Relaxed crystal structures

Lu2Mo4O15 (P21/c), relaxed in r2SCAN:
{"group": "P2_1/c", "cell": {"a": 6.743, "b": 9.487, "c": 10.467, "beta": 105}, "sites": [["Lu", "4e", 0.2894, 0.0225, 0.7249], ["Mo", "4e", 0.1196, 0.0969, 0.1568], ["Mo", "4e", 0.4211, 0.7432, 0.9902], ["O", "2a", 0, 0, 0], ["O", "4e", 0.0493, 0.0295, 0.2944], ["O", "4e", 0.1125, 0.2198, 0.6472], ["O", "4e", 0.256, 0.6353, 0.3825], ["O", "4e", 0.2808, 0.6524, 0.0845], ["O", "4e", 0.3793, 0.0559, 0.1835], ["O", "4e", 0.3779, 0.1657, 0.8993], ["O", "4e", 0.475, 0.1242, 0.603]]}

In3GaO6 (Ia-3), relaxed in r2SCAN:
{"group": "Ia-3", "cell": {"a": 9.935}, "sites": [["Ga", "8b", 0.25, 0.25, 0.25], ["In", "24d", 0.4636, 0, 0.25], ["O", "48e", 0.3832, 0.1632, 0.3791]]}

Rb3Se5 (P1), relaxed in r2SCAN:
{"group": "P1", "cell": {"a": 6.811, "b": 9.142, "c": 10.567, "alpha": 86.5, "beta": 72.14, "gamma": 69.23}, "sites": [["Rb", "1a", 0, 0, 0], ["Rb", "1a", 0.0907, 0.4761, 0.8582], ["Rb", "1a", 0.3264, 1.0199, 0.3539], ["Rb", "1a", 0.4315, 0.5188, 0.179], ["Rb", "1a", 0.6133, 1.0248, 0.6884], ["Rb", "1a", 0.8164, 0.5018, 0.5034], ["Se", "1a", 0.0364, 0.1569, 0.6991], ["Se", "1a", 0.3117, 0.5054, 0.5242], ["Se", "1a", 0.2323, 0.755, 0.6263], ["Se", "1a", 0.4277, 0.712, 0.7862], ["Se", "1a", 0.4742, 0.2073, 0.9926], ["Se", "1a", 0.6807, 0.3331, 0.8242], ["Se", "1a", 0.7326, 0.1763, 0.3535], ["Se", "1a", 0.8436, 0.7233, 0.2089], ["Se", "1a", 0.9011, 0.8865, 0.3483], ["Se", "1a", 0.9765, 0.2821, 0.202]]}

Rb2PaF7 (C2/c), relaxed in r2SCAN:
{"group": "C2/c", "cell": {"a": 14.114, "b": 6.972, "c": 8.208, "beta": 124.75}, "sites": [["Rb", "8f", 0.1723, 0.0093, 0.112], ["Pa", "4e", 0, 0.4733, 0.25], ["F", "4e", 0, 0.1563, 0.25], ["F", "8f", 0.073, 0.3712, 0.0798], ["F", "8f", 0.1102, 0.2864, 0.7911], ["F", "8f", 0.1713, 0.3821, 0.4872]]}
